Relaxed structures from a DFT study of a Si dangling bond (backed by three O) near the interface of SiO2 on Si0.5Ge0.5(001) strained to Si

They can include metastable forms and reference structures, such as a clean host or a free molecule. Learned potentials proposed many of the starting structures, and made any amorphous part.

A reaction's end (Ge44H7O69Si89, net moment 1 μB), relaxed in r2SCAN:
209
Lattice="10.8886 0 0 0 10.8886 0 0.5626 0.159 30.5215" pbc="T T T"
O 2.864 8.153 0.139
O 8.38 2.661 0.255
Si 4.399 4.144 0.633
Si 1.691 7.079 0.589
Si 3.936 9.314 0.629
Si 1.318 1.235 0.71
Si 7.282 1.538 0.766
Si 9.448 3.777 0.84
Si 7.499 7.344 0.763
Si 9.132 9.101 0.755
Si 2.8 5.391 1.872
Ge 5.62 8.224 1.947
Si 8.313 5.49 1.997
Ge 0.138 8.227 1.964
Si 2.812 10.872 2.005
Ge 5.721 2.796 2.051
Si 8.276 10.818 2.126
Ge 0.106 2.629 2.178
Ge 4.205 6.76 3.31
Ge 4.218 1.385 3.361
Si 1.534 4.079 3.398
Ge 9.713 6.788 3.43
Si 1.49 9.548 3.432
Si 7.022 4.156 3.475
Si 6.876 9.549 3.49
Ge 9.621 1.262 3.563
Si 2.876 8.172 4.745
Si 2.889 2.762 4.792
Ge 5.557 5.431 4.834
Si 8.307 8.188 4.797
Si 8.322 2.762 4.859
Ge 0.172 5.393 4.854
Ge 0.147 10.805 4.932
Ge 5.53 10.896 4.875
Ge 1.55 1.379 6.228
Si 4.196 4.081 6.24
Ge 1.57 6.813 6.217
Ge 6.975 6.821 6.226
Si 4.155 9.507 6.222
Ge 6.964 1.392 6.251
Si 9.665 4.064 6.262
Si 9.613 9.482 6.276
Si 2.871 5.42 7.645
Si 8.302 5.406 7.623
Ge 0.151 8.167 7.645
Ge 5.579 8.212 7.636
Si 2.84 10.851 7.631
Si 8.291 10.864 7.647
Ge 0.162 2.741 7.669
Ge 5.587 2.771 7.661
Ge 4.183 1.356 9.019
Ge 9.651 6.764 9.035
Ge 9.636 1.347 9.069
Si 1.55 4.08 9.058
Si 6.986 4.094 9.064
Ge 4.207 6.807 9.063
Si 1.512 9.527 9.051
Si 6.951 9.547 9.056
Si 2.891 2.744 10.45
Si 8.303 8.169 10.398
Si 8.309 2.754 10.475
Ge 5.606 5.418 10.476
Ge 11.036 5.382 10.458
Si 2.857 8.208 10.455
Ge 11.027 10.842 10.482
Ge 5.555 10.891 10.452
Ge 1.543 6.78 11.849
Si 9.598 9.48 11.821
Ge 1.565 1.358 11.858
Ge 6.917 1.403 11.878
Si 4.225 4.071 11.871
Si 9.666 4.066 11.888
Ge 7.011 6.816 11.873
Si 4.173 9.572 11.86
Ge 10.962 8.116 13.213
Ge 5.591 8.247 13.204
Si 8.222 10.805 13.177
Ge 11.074 2.728 13.269
Si 2.913 5.413 13.258
Si 8.346 5.417 13.29
Si 2.869 10.889 13.326
Ge 5.566 2.795 13.378
Ge 9.608 1.247 14.505
Ge 4.274 6.851 14.627
Si 1.462 9.443 14.558
Si 1.597 4.077 14.659
Si 7.025 4.148 14.747
Si 6.919 9.541 14.678
Ge 4.177 1.395 14.828
Ge 9.647 6.778 14.766
Si 10.94 10.721 15.863
Si 8.381 2.658 15.969
Si 2.808 8.168 15.969
Ge 11.134 5.385 16.099
Ge 5.823 5.712 16.124
Si 8.273 8.238 16.085
Si 3.029 2.995 16.223
Ge 5.622 10.887 16.185
O 1.089 0.89 16.565
Si 10.086 3.604 17.252
Si 7.324 1.165 17.425
Si 4.241 4.601 17.361
Si 1.838 6.58 17.398
Si 3.982 9.6 17.365
Si 9.448 9.753 17.376
Si 0.813 1.997 17.718
O 2.306 2.651 17.714
Ge 6.953 7.185 17.779
O 3.077 5.634 17.913
O 8.42 10.928 17.92
H 3.065 10.551 18.054
O 5.028 3.972 18.641
H 9.659 3.993 18.608
O 6.824 2.01 18.73
O 1.127 7.211 18.72
O 10.01 8.963 18.704
Si 5.346 8.553 18.894
O 11.232 1.185 19.038
Si 6.34 3.408 19.388
O 7.563 4.482 19.423
O 9.614 6.415 19.471
Si 10.655 7.67 19.452
Si 8.03 6.034 19.656
O 5.949 9.848 19.733
O 4.769 7.526 20.046
Si 10.949 1.229 20.626
O 5.877 3.114 20.892
O 11.066 8.135 20.947
O 9.359 1.174 20.992
O 0.699 2.605 21.151
O 7.764 6.339 21.244
Si 5.662 10.408 21.232
O 4.674 0.793 21.296
O 0.73 10.775 21.258
O 3.285 2.976 21.515
Si 4.742 2.349 21.743
Si 4.58 7.669 21.654
O 7.065 10.89 21.845
O 1.612 4.97 21.89
Si 10.961 9.438 21.901
O 3.055 7.275 22.012
Si 8.619 0.255 22.118
Si 1.803 3.35 22.055
O 4.956 9.198 22.06
O 9.381 9.715 22.154
O 5.537 6.667 22.478
Si 7.038 6.115 22.683
Si 2.344 6.07 22.824
O 7.025 4.555 23.14
O 5.239 2.537 23.275
O 0.811 9.158 23.302
O 8.756 0.978 23.549
O 1.528 2.828 23.556
O 3.486 5.24 23.617
O 1.343 6.676 23.931
O 7.721 6.971 23.877
Si 6.237 3.51 24.108
H 1.997 3.214 24.303
Si 0.679 8.047 24.464
O 10.031 7.745 24.769
H 4.121 1.083 25.013
Si 8.113 1.211 25.004
O 7.232 2.569 24.963
O 5.37 4.38 25.165
Si 3.94 5.119 25.153
Si 8.593 7.219 25.217
O 7.209 10.804 25.419
H 3.734 0.721 25.538
O 2.779 4.195 25.818
O 4.051 6.577 25.828
O 1.381 8.573 25.807
O 9.344 1.432 26.028
O 8.732 5.814 26.028
O 7.965 8.366 26.183
O 5.447 8.836 26.205
Si 6.893 9.56 26.419
O 0.788 2.676 26.658
Si 4.565 7.664 26.915
Si 2.149 9.42 26.958
Si 10.184 2.232 27.145
Si 2.061 3.558 27.117
O 9.391 3.611 27.489
Si 8.993 5.188 27.5
O 3.275 8.393 27.581
O 3.142 2.617 27.859
O 5.308 4.163 27.923
O 6.929 10.178 27.923
O 5.446 6.842 28.009
O 1.644 4.776 28.084
O 1.079 9.918 28.078
O 10.207 6.037 28.192
O 5.409 1.461 28.258
O 7.629 5.346 28.349
O 10.375 1.189 28.379
Si 4.595 2.829 28.528
Si 6.043 5.454 28.599
Si 6.177 0.234 29
Si 0.602 5.533 29.055
Si 11.021 10.763 29.088
O 9.899 9.759 29.701
O 1.421 6.724 29.781
O 5.111 10.215 29.821
H 7.76 7.277 29.853
O 7.264 0.912 29.979
O 4.449 3.131 30.115
O 10.924 4.468 30.121
H 2.45 2.292 30.23
O 5.76 5.394 30.203
O 0.962 0.324 30.395

A reaction's end (Ge44H7O69Si89, net moment 1 μB), relaxed in r2SCAN:
209
Lattice="10.8886 0 0 0 10.8886 0 0.5626 0.159 30.5215" pbc="T T T"
O 2.866 8.153 0.137
O 8.381 2.661 0.253
Si 4.4 4.143 0.634
Si 1.693 7.078 0.589
Si 3.938 9.314 0.627
Si 1.32 1.234 0.709
Si 9.14 9.098 0.748
Si 7.285 1.536 0.765
Si 9.45 3.777 0.84
Si 7.503 7.343 0.76
Si 2.802 5.39 1.871
Ge 5.623 8.223 1.944
Si 8.315 5.49 1.996
Ge 0.141 8.226 1.964
Si 2.814 10.872 2.004
Ge 5.723 2.794 2.05
Si 8.281 10.816 2.12
Ge 0.108 2.628 2.177
Ge 4.207 6.76 3.308
Ge 4.22 1.383 3.361
Si 1.536 4.078 3.397
Ge 9.715 6.786 3.43
Si 1.492 9.547 3.431
Si 7.024 4.155 3.474
Si 6.88 9.548 3.486
Ge 9.622 1.26 3.561
Si 2.879 8.171 4.744
Si 2.891 2.761 4.791
Ge 5.559 5.43 4.833
Si 8.309 8.187 4.796
Si 8.324 2.76 4.857
Ge 0.174 5.392 4.853
Ge 0.148 10.804 4.931
Ge 5.534 10.894 4.872
Ge 1.552 1.379 6.227
Ge 6.966 1.391 6.25
Si 4.197 4.08 6.239
Ge 1.572 6.813 6.216
Ge 6.977 6.82 6.225
Si 4.157 9.506 6.221
Si 9.667 4.063 6.261
Si 9.614 9.481 6.275
Si 2.873 5.419 7.644
Si 8.304 5.405 7.622
Ge 0.153 8.166 7.644
Ge 5.58 8.21 7.635
Si 2.842 10.85 7.63
Si 8.293 10.863 7.646
Ge 0.164 2.74 7.668
Ge 5.588 2.77 7.66
Ge 4.184 1.355 9.018
Ge 9.653 6.763 9.034
Si 1.513 9.526 9.05
Ge 9.638 1.346 9.068
Si 1.551 4.079 9.057
Si 6.988 4.093 9.062
Ge 4.208 6.806 9.062
Si 6.952 9.546 9.056
Si 2.892 2.743 10.449
Si 8.304 8.168 10.397
Si 8.309 2.753 10.474
Ge 5.607 5.417 10.476
Ge 11.037 5.381 10.457
Si 2.859 8.207 10.454
Ge 11.028 10.841 10.48
Ge 5.556 10.89 10.451
Ge 1.544 6.779 11.848
Si 9.599 9.479 11.82
Ge 1.566 1.357 11.857
Ge 6.918 1.402 11.878
Si 4.226 4.07 11.87
Si 9.667 4.065 11.887
Ge 7.011 6.815 11.872
Si 4.174 9.57 11.86
Ge 10.963 8.116 13.213
Ge 5.591 8.246 13.203
Si 8.223 10.804 13.177
Ge 11.074 2.727 13.268
Si 2.914 5.412 13.257
Si 8.346 5.415 13.29
Si 2.869 10.888 13.325
Ge 5.566 2.794 13.377
Ge 9.608 1.246 14.505
Ge 4.274 6.849 14.627
Si 1.463 9.442 14.558
Si 1.597 4.076 14.657
Si 7.025 4.148 14.746
Si 6.919 9.539 14.677
Ge 4.177 1.394 14.828
Ge 9.647 6.778 14.764
Si 10.94 10.72 15.864
Si 8.38 2.657 15.968
Si 2.808 8.167 15.969
Ge 11.134 5.384 16.097
Ge 5.823 5.711 16.124
Si 8.272 8.236 16.084
Si 3.029 2.994 16.221
Ge 5.621 10.885 16.184
O 1.088 0.888 16.568
Si 10.086 3.604 17.25
Si 7.323 1.164 17.425
Si 4.241 4.599 17.36
Si 1.838 6.579 17.396
Si 3.982 9.599 17.366
Si 9.447 9.751 17.374
Si 0.812 1.998 17.718
O 2.306 2.651 17.713
Ge 6.952 7.183 17.779
O 3.077 5.633 17.912
O 8.42 10.927 17.919
H 3.065 10.551 18.054
O 5.026 3.97 18.641
H 9.659 3.994 18.605
O 6.822 2.007 18.731
O 1.125 7.208 18.718
O 10.008 8.96 18.701
Si 5.347 8.553 18.896
O 11.231 1.191 19.041
Si 6.338 3.405 19.389
O 7.561 4.479 19.422
Si 10.653 7.667 19.45
O 9.612 6.412 19.47
Si 8.028 6.03 19.656
O 5.949 9.848 19.734
O 4.771 7.525 20.049
Si 10.945 1.231 20.628
O 5.874 3.111 20.893
O 11.063 8.133 20.944
O 9.355 1.176 20.993
O 0.695 2.605 21.16
O 7.762 6.333 21.244
Si 5.658 10.409 21.232
O 4.668 0.793 21.293
O 0.724 10.774 21.255
O 3.282 2.979 21.512
Si 4.737 2.349 21.743
Si 4.581 7.67 21.657
O 7.059 10.895 21.847
O 1.607 4.97 21.902
Si 10.954 9.436 21.896
O 3.055 7.273 22.013
Si 8.616 0.255 22.117
Si 1.802 3.35 22.061
O 4.953 9.2 22.061
O 9.373 9.712 22.145
O 5.539 6.672 22.483
Si 7.038 6.112 22.684
Si 2.344 6.072 22.83
O 7.018 4.552 23.142
O 5.232 2.534 23.276
O 0.804 9.159 23.297
O 8.759 0.971 23.55
O 1.538 2.822 23.562
O 3.488 5.241 23.621
O 1.351 6.683 23.942
O 7.729 6.967 23.875
Si 6.231 3.505 24.109
H 1.999 3.22 24.308
Si 0.681 8.055 24.467
O 10.036 7.745 24.778
Si 8.113 1.208 25.004
O 7.231 2.565 24.96
O 5.369 4.376 25.169
Si 3.94 5.117 25.157
Si 8.597 7.216 25.218
O 7.21 10.8 25.42
H 4.269 1.146 25.481
O 2.776 4.194 25.819
O 4.051 6.574 25.834
O 1.384 8.603 25.797
O 9.343 1.432 26.029
O 8.735 5.809 26.027
O 7.964 8.361 26.183
O 5.447 8.834 26.204
Si 6.893 9.556 26.42
H 2.832 10.601 26.372
O 0.786 2.676 26.663
Si 4.561 7.666 26.918
Si 2.157 9.43 26.949
Si 10.181 2.23 27.149
Si 2.06 3.557 27.119
O 9.388 3.609 27.494
Si 8.992 5.186 27.501
O 3.273 8.404 27.57
O 3.144 2.616 27.857
O 5.306 4.165 27.924
O 6.929 10.175 27.923
O 5.439 6.846 28.016
O 1.647 4.775 28.087
O 1.102 9.942 28.068
O 10.207 6.035 28.193
O 5.412 1.462 28.258
O 7.627 5.35 28.346
O 10.373 1.185 28.381
Si 4.597 2.83 28.528
Si 6.041 5.457 28.601
Si 6.178 0.234 29
Si 0.603 5.533 29.056
Si 11.032 10.76 29.082
O 9.915 9.747 29.692
O 1.421 6.725 29.781
O 5.11 10.217 29.819
H 7.763 7.275 29.851
O 7.266 0.91 29.978
O 4.45 3.131 30.115
O 10.927 4.468 30.122
H 2.451 2.291 30.229
O 5.762 5.393 30.204
O 0.964 0.323 30.396

A reaction's end (Ge44H7O69Si89, net moment 1 μB), relaxed in HSE06:
209
Lattice="10.8886 0 0 0 10.8886 0 0.5626 0.159 30.5215" pbc="T T T"
O 2.874 8.148 0.159
O 8.378 2.664 0.279
Si 4.407 4.153 0.637
Si 1.703 7.074 0.605
Si 3.943 9.309 0.647
Si 1.327 1.219 0.716
Si 7.285 1.537 0.78
Si 7.514 7.342 0.787
Si 9.145 9.104 0.768
Si 9.448 3.776 0.859
Si 2.814 5.395 1.885
Si 8.317 5.488 2.02
Ge 0.145 8.223 1.976
Ge 5.63 8.22 1.961
Si 2.809 10.858 2.021
Ge 5.719 2.794 2.058
Si 8.28 10.817 2.135
Ge 0.118 2.622 2.181
Ge 4.212 6.761 3.325
Ge 4.216 1.381 3.367
Si 1.544 4.077 3.402
Ge 9.718 6.787 3.443
Si 1.493 9.54 3.449
Si 7.021 4.153 3.486
Si 6.884 9.548 3.499
Ge 9.627 1.261 3.57
Si 2.893 2.761 4.798
Ge 5.56 5.428 4.845
Si 2.882 8.169 4.757
Si 8.311 8.189 4.804
Si 8.326 2.761 4.863
Ge 0.18 5.388 4.858
Ge 0.148 10.802 4.94
Ge 5.533 10.895 4.879
Ge 1.554 1.378 6.233
Si 4.196 4.079 6.247
Ge 1.575 6.808 6.225
Ge 6.98 6.82 6.232
Si 4.157 9.507 6.228
Ge 6.968 1.39 6.255
Si 9.668 4.063 6.264
Si 9.612 9.48 6.283
Si 8.307 5.403 7.625
Ge 0.153 8.165 7.646
Ge 5.581 8.211 7.639
Si 2.844 10.849 7.634
Ge 0.163 2.74 7.671
Ge 5.59 2.77 7.662
Si 2.875 5.417 7.652
Si 8.293 10.862 7.651
Ge 4.185 1.355 9.019
Ge 9.653 6.763 9.036
Ge 9.636 1.347 9.071
Si 1.552 4.078 9.06
Si 6.99 4.093 9.063
Ge 4.208 6.807 9.066
Si 1.514 9.525 9.05
Si 6.953 9.547 9.058
Si 2.892 2.744 10.447
Si 8.303 8.169 10.395
Si 8.307 2.755 10.475
Ge 5.61 5.417 10.473
Ge 11.039 5.382 10.457
Si 2.856 8.209 10.454
Ge 11.028 10.84 10.478
Ge 5.557 10.891 10.452
Si 9.598 9.479 11.816
Ge 1.567 1.355 11.854
Ge 6.917 1.404 11.88
Si 4.225 4.071 11.865
Si 9.664 4.067 11.883
Ge 1.544 6.781 11.85
Ge 7.011 6.816 11.87
Si 4.169 9.573 11.856
Ge 10.96 8.12 13.212
Ge 5.586 8.247 13.195
Si 8.223 10.8 13.172
Ge 11.072 2.728 13.258
Si 2.917 5.412 13.252
Si 8.345 5.415 13.283
Si 2.869 10.887 13.323
Ge 5.56 2.795 13.374
Ge 9.611 1.247 14.496
Si 1.596 4.075 14.643
Ge 4.271 6.851 14.622
Si 1.464 9.446 14.557
Si 7.022 4.151 14.737
Si 6.914 9.539 14.667
Ge 4.172 1.394 14.825
Ge 9.64 6.78 14.758
Si 8.377 2.658 15.949
Si 10.937 10.721 15.858
Si 2.808 8.167 15.965
Ge 11.134 5.385 16.076
Ge 5.823 5.715 16.116
Si 8.257 8.233 16.076
Si 3.017 2.995 16.213
Ge 5.62 10.884 16.175
O 1.076 0.875 16.588
Si 10.08 3.608 17.224
Si 4.234 4.599 17.345
Si 7.323 1.168 17.408
Si 1.834 6.576 17.384
Si 3.984 9.597 17.36
Si 9.435 9.749 17.353
Si 0.801 2.005 17.714
O 2.292 2.656 17.698
Ge 6.947 7.181 17.78
O 3.073 5.633 17.896
O 8.418 10.931 17.895
H 3.068 10.55 18.044
O 5.029 3.971 18.618
H 9.642 4.013 18.571
O 6.825 2.019 18.707
O 1.112 7.202 18.7
O 10.001 8.95 18.669
Si 5.342 8.555 18.898
O 11.217 1.23 19.051
Si 6.334 3.408 19.373
O 7.556 4.481 19.419
Si 10.648 7.672 19.433
O 9.607 6.419 19.474
Si 8.028 6.028 19.659
O 5.94 9.851 19.732
O 4.771 7.534 20.054
Si 10.94 1.254 20.637
O 5.858 3.11 20.87
O 11.067 8.159 20.915
O 9.354 1.196 21.011
O 0.689 2.622 21.174
O 7.764 6.325 21.246
Si 5.658 10.413 21.228
O 0.721 10.794 21.248
O 4.668 0.794 21.29
O 3.275 2.973 21.524
Si 4.734 2.349 21.733
Si 4.589 7.679 21.66
O 7.062 10.896 21.833
O 1.619 4.978 21.906
Si 10.954 9.452 21.877
O 3.067 7.277 22.018
Si 8.613 0.258 22.116
Si 1.8 3.36 22.07
O 4.956 9.209 22.062
O 9.374 9.721 22.124
O 5.555 6.692 22.486
Si 7.046 6.118 22.688
Si 2.348 6.083 22.832
O 7.007 4.562 23.148
O 5.241 2.534 23.259
O 0.797 9.169 23.278
O 8.748 0.95 23.559
O 1.527 2.841 23.57
O 3.483 5.257 23.633
O 1.343 6.701 23.926
O 7.751 6.962 23.877
Si 6.226 3.504 24.103
H 1.982 3.235 24.317
Si 0.682 8.074 24.453
H 4.013 0.932 24.822
O 10.041 7.771 24.785
O 7.227 2.564 24.946
Si 8.109 1.211 25.009
O 5.35 4.351 25.167
Si 3.937 5.117 25.164
Si 8.608 7.23 25.221
H 3.628 0.565 25.347
O 7.207 10.813 25.447
O 2.763 4.213 25.829
O 4.075 6.569 25.84
O 1.4 8.62 25.776
O 9.344 1.452 26.021
O 8.758 5.831 26.038
O 7.962 8.373 26.176
O 5.449 8.835 26.229
Si 6.892 9.563 26.435
O 0.793 2.674 26.675
Si 4.567 7.659 26.928
Si 2.156 9.429 26.957
Si 10.184 2.235 27.146
Si 2.063 3.56 27.129
O 9.399 3.618 27.49
Si 9.007 5.196 27.505
O 3.265 8.383 27.572
O 3.161 2.628 27.852
O 5.337 4.157 27.934
O 6.923 10.177 27.94
O 5.44 6.837 28.026
O 1.644 4.76 28.112
O 1.071 9.913 28.068
O 10.222 6.035 28.205
O 5.409 1.462 28.287
O 7.641 5.364 28.345
O 10.367 1.177 28.367
Si 4.605 2.837 28.537
Si 6.057 5.456 28.607
Si 6.179 0.234 29.02
Si 0.608 5.528 29.075
Si 11.022 10.76 29.082
O 9.911 9.758 29.715
O 1.435 6.709 29.802
O 5.12 10.218 29.848
H 7.782 7.264 29.88
O 7.267 0.911 29.995
O 4.438 3.158 30.116
O 10.916 4.48 30.144
O 5.782 5.392 30.21
H 2.499 2.268 30.255
O 0.972 0.332 30.377

A reaction's end (Ge44H7O69Si89, net moment 1 μB), relaxed in HSE06:
209
Lattice="10.8886 0 0 0 10.8886 0 0.5626 0.159 30.5215" pbc="T T T"
O 2.88 8.151 0.165
O 8.384 2.667 0.284
Si 4.412 4.154 0.644
Si 1.709 7.077 0.611
Si 1.333 1.22 0.722
Si 3.949 9.312 0.652
Si 7.292 1.539 0.785
Si 7.52 7.345 0.792
Si 9.154 9.104 0.769
Si 9.454 3.779 0.867
Si 2.82 5.397 1.891
Si 8.323 5.49 2.025
Ge 0.151 8.225 1.982
Ge 5.636 8.223 1.966
Si 2.815 10.86 2.027
Ge 5.724 2.795 2.064
Si 8.288 10.818 2.136
Ge 0.124 2.624 2.187
Ge 4.218 6.764 3.33
Ge 4.222 1.383 3.374
Si 1.55 4.079 3.408
Ge 9.724 6.789 3.449
Si 7.027 4.155 3.491
Si 1.499 9.542 3.454
Si 6.891 9.551 3.503
Ge 9.633 1.263 3.574
Si 2.898 2.763 4.804
Si 2.888 8.172 4.763
Si 8.317 8.192 4.81
Si 8.331 2.763 4.868
Ge 0.186 5.391 4.864
Ge 5.566 5.431 4.851
Ge 0.154 10.805 4.946
Ge 5.54 10.896 4.884
Ge 1.559 1.381 6.239
Ge 1.581 6.811 6.23
Ge 6.985 6.823 6.238
Si 4.163 9.51 6.233
Ge 6.974 1.392 6.26
Si 4.202 4.082 6.252
Si 9.673 4.065 6.269
Si 9.618 9.483 6.288
Si 8.312 5.406 7.63
Ge 5.586 8.214 7.645
Si 2.85 10.851 7.639
Ge 0.168 2.742 7.677
Ge 5.595 2.773 7.668
Si 2.88 5.419 7.657
Ge 0.159 8.167 7.651
Si 8.298 10.864 7.656
Ge 4.19 1.358 9.025
Ge 9.658 6.766 9.042
Ge 9.642 1.35 9.077
Si 1.557 4.081 9.065
Si 6.996 4.096 9.068
Ge 4.213 6.81 9.072
Si 1.52 9.528 9.055
Si 6.958 9.549 9.064
Si 8.309 8.172 10.401
Si 2.897 2.747 10.453
Si 8.313 2.757 10.48
Ge 5.615 5.42 10.479
Ge 11.044 5.385 10.463
Si 2.861 8.212 10.46
Ge 11.034 10.843 10.484
Ge 5.563 10.894 10.458
Si 9.603 9.483 11.822
Ge 1.571 1.358 11.859
Ge 6.922 1.407 11.886
Si 4.23 4.073 11.871
Si 9.669 4.07 11.888
Ge 1.549 6.784 11.856
Ge 7.016 6.819 11.875
Si 4.174 9.576 11.861
Ge 10.966 8.123 13.218
Ge 5.591 8.25 13.201
Si 8.229 10.803 13.178
Ge 11.077 2.731 13.263
Si 2.922 5.415 13.257
Si 8.35 5.418 13.289
Si 2.874 10.89 13.328
Ge 5.565 2.798 13.38
Ge 9.615 1.25 14.503
Si 1.601 4.079 14.648
Ge 4.276 6.854 14.627
Si 1.469 9.45 14.563
Si 7.027 4.154 14.743
Si 6.918 9.543 14.673
Ge 4.177 1.396 14.831
Ge 9.645 6.784 14.763
Si 10.941 10.724 15.865
Si 8.38 2.661 15.956
Si 2.812 8.171 15.971
Ge 11.139 5.388 16.08
Ge 5.827 5.718 16.122
Si 8.261 8.236 16.08
Si 3.021 2.999 16.217
Ge 5.624 10.886 16.183
O 1.08 0.876 16.599
Si 10.084 3.613 17.229
Si 7.327 1.171 17.416
Si 4.239 4.602 17.35
Si 1.839 6.578 17.389
Si 3.989 9.598 17.368
Si 9.438 9.752 17.357
Si 0.806 2.01 17.721
O 2.296 2.662 17.702
Ge 6.952 7.183 17.785
O 3.078 5.636 17.901
O 8.423 10.934 17.901
H 3.073 10.551 18.052
O 5.032 3.972 18.623
H 9.648 4.018 18.576
O 6.827 2.02 18.717
O 1.116 7.204 18.704
O 10.004 8.951 18.672
Si 5.35 8.558 18.905
O 11.222 1.243 19.061
Si 6.337 3.41 19.381
O 7.559 4.482 19.424
Si 10.651 7.674 19.436
O 9.611 6.42 19.48
Si 8.032 6.029 19.665
O 5.947 9.856 19.736
O 4.784 7.537 20.064
Si 10.943 1.265 20.646
O 5.858 3.119 20.879
O 11.07 8.163 20.917
O 9.357 1.209 21.02
O 0.693 2.631 21.188
Si 5.661 10.423 21.229
O 4.669 0.803 21.285
O 7.768 6.322 21.252
O 0.72 10.8 21.254
O 3.277 2.982 21.538
Si 4.736 2.354 21.742
Si 4.6 7.687 21.67
O 7.062 10.913 21.837
O 1.622 4.99 21.922
Si 10.95 9.457 21.877
O 3.079 7.285 22.026
Si 8.615 0.266 22.12
Si 1.804 3.371 22.084
O 4.962 9.22 22.066
O 9.37 9.726 22.118
O 5.568 6.708 22.503
Si 7.056 6.122 22.698
Si 2.358 6.094 22.846
O 7.007 4.567 23.16
O 5.244 2.532 23.268
O 0.788 9.174 23.279
O 8.755 0.947 23.568
O 1.53 2.854 23.585
O 3.494 5.264 23.642
O 1.363 6.718 23.945
O 7.776 6.963 23.88
H 3.192 0.206 23.953
Si 6.228 3.504 24.111
H 1.976 3.262 24.331
Si 0.695 8.09 24.466
O 10.061 7.773 24.817
Si 8.114 1.211 25.016
O 7.233 2.565 24.952
O 5.351 4.346 25.179
Si 3.942 5.119 25.174
Si 8.622 7.231 25.231
O 7.21 10.815 25.455
O 2.762 4.217 25.834
O 1.422 8.668 25.767
O 4.081 6.568 25.853
O 9.348 1.453 26.029
O 8.764 5.83 26.046
O 7.968 8.373 26.183
O 5.455 8.835 26.235
Si 6.898 9.562 26.442
H 2.867 10.63 26.446
O 0.797 2.676 26.684
Si 4.57 7.663 26.938
Si 2.174 9.447 26.963
Si 2.067 3.563 27.136
Si 10.188 2.235 27.156
O 9.402 3.618 27.501
Si 9.012 5.196 27.514
O 3.27 8.393 27.571
O 3.17 2.63 27.852
O 5.343 4.162 27.942
O 6.928 10.178 27.947
O 5.442 6.843 28.039
O 1.652 4.761 28.121
O 1.095 9.929 28.072
O 10.228 6.034 28.212
O 5.416 1.465 28.291
O 10.373 1.175 28.374
O 7.645 5.368 28.352
Si 4.612 2.84 28.542
Si 6.062 5.46 28.616
Si 6.184 0.237 29.026
Si 0.614 5.53 29.083
Si 11.036 10.757 29.085
O 9.926 9.751 29.715
O 1.441 6.712 29.808
H 7.788 7.266 29.885
O 5.123 10.223 29.853
O 7.273 0.914 30
O 4.441 3.16 30.121
O 10.923 4.482 30.152
O 5.788 5.393 30.218
H 2.502 2.267 30.257
O 0.976 0.332 30.387
